Relaxed surfaces of TiSi15C16 (P3m1)

Miller indices refer to the conventional cell with roughly a = 6.2 Å, c = 10.1 Å. A slab's termination, or an adsorbate's site, needn't be the most stable one. Unless it was free, the lattice is the bulk crystal's, which may come from another functional.

A (20-21) slab (64 C, 60 Si and 4 Ti atoms), relaxed in r2SCAN with the first 52 atoms held:
128
Lattice="6.192 0 0 3.096 20.9396 0 0 0 25.0655" pbc="T T F"
Si 1.55 4.207 10.749
Si 4.642 4.207 10.749
Si 6.192 14.676 10.75
Si 3.096 14.676 10.752
Si 3.096 1.55 10.967
Si 6.192 1.533 10.966
C 3.096 8.716 11.02
Si 4.641 12.018 10.972
Si 7.743 12.018 10.972
C 4.565 19.161 10.967
C 7.819 19.161 10.967
C 6.192 8.657 11.099
C 1.55 6.03 11.232
C 4.642 6.03 11.232
C 3.096 16.499 11.236
C 6.192 16.522 11.239
C 3.096 3.386 11.451
C 6.192 3.372 11.453
C 4.638 13.853 11.46
C 7.746 13.853 11.46
Si 1.548 9.097 12.046
Si 4.644 9.097 12.046
Ti 6.192 19.548 12.041
Si 3.096 19.567 12.046
C 6.192 0.464 12.534
C 4.643 10.935 12.532
C 7.741 10.935 12.532
C 3.096 0.566 12.559
Si 1.534 6.185 13.115
Si 4.658 6.185 13.115
Si 6.192 16.648 13.138
Si 3.096 16.657 13.124
Si 3.096 3.519 13.342
Si 6.192 3.52 13.344
Si 4.642 13.99 13.341
Si 7.742 13.99 13.341
Si 1.545 0.862 13.564
Si 4.647 0.862 13.564
C 1.469 8.005 13.558
C 4.723 8.005 13.558
Si 3.096 11.333 13.559
Si 6.192 11.316 13.558
C 3.096 18.499 13.612
C 6.192 18.44 13.69
C 6.192 5.343 13.828
C 3.096 5.366 13.831
C 4.642 15.813 13.824
C 7.743 15.813 13.824
C 3.096 13.169 14.042
C 6.192 13.155 14.045
C 1.542 2.697 14.052
C 4.65 2.697 14.052
C 6.192 2.748 7.46
C 3.096 2.752 7.471
Si 1.561 7.506 8.114
Si 4.631 7.505 8.114
Si 3.096 4.6 8.214
Si 6.192 4.615 8.17
C 6.192 6.539 8.248
Si 3.096 18.126 8.167
Si 6.192 18.108 8.199
Si 1.546 2.335 8.335
Si 4.646 2.335 8.335
Si 3.094 12.566 8.292
Si 6.194 12.597 8.317
C 3.096 6.523 8.406
C 1.624 9.213 8.412
C 4.568 9.213 8.412
Si 4.638 15.338 8.409
Si 7.746 15.338 8.408
C 4.637 17.163 8.535
C 7.748 17.163 8.536
C 3.096 19.813 8.493
C 6.192 19.785 8.556
C 3.096 14.491 8.822
C 6.192 14.52 8.81
C 1.536 4.138 8.988
C 4.656 4.138 8.988
Ti 6.192 9.758 9.326
Si 3.096 9.734 9.385
Si 4.633 20.297 9.38
Si 7.751 20.297 9.38
C 1.548 1.166 9.889
C 4.644 1.166 9.889
C 3.096 11.602 9.928
C 6.192 11.742 9.97
Si 3.096 6.873 10.542
Si 6.192 6.885 10.598
Si 4.63 17.37 10.582
Si 7.754 17.37 10.582
Si 6.192 8.406 14.637
Si 4.624 18.815 14.64
Si 7.76 18.815 14.64
Ti 3.096 8.403 14.86
C 3.096 10.39 15.022
C 4.645 20.614 15.088
C 7.739 20.614 15.088
C 6.192 10.22 15.197
Si 3.096 5.225 15.74
Si 6.192 5.377 15.739
Si 4.758 15.925 15.71
Si 7.626 15.925 15.71
Si 6.192 0.23 15.901
Si 6.192 13.335 16.04
Si 3.096 13.37 16.021
Si 3.096 0.072 16.1
Si 1.536 2.673 16.073
Si 4.656 2.673 16.073
Si 1.61 10.718 16.116
Si 4.582 10.718 16.116
C 1.509 4.478 16.231
C 4.683 4.478 16.231
C 6.192 7.274 16.248
C 4.683 17.788 16.215
C 7.701 17.788 16.215
C 6.192 15.117 16.378
C 3.096 15.302 16.422
C 3.096 1.806 16.49
C 6.192 1.819 16.543
C 3.096 6.837 16.503
C 4.636 12.499 16.484
C 7.748 12.499 16.484
Si 1.626 7.688 17.052
Si 4.565 7.688 17.052
Si 6.192 18.526 17.09
C 2.373 9.34 17.194
C 3.819 9.34 17.194
Ti 3.096 17.129 17.205
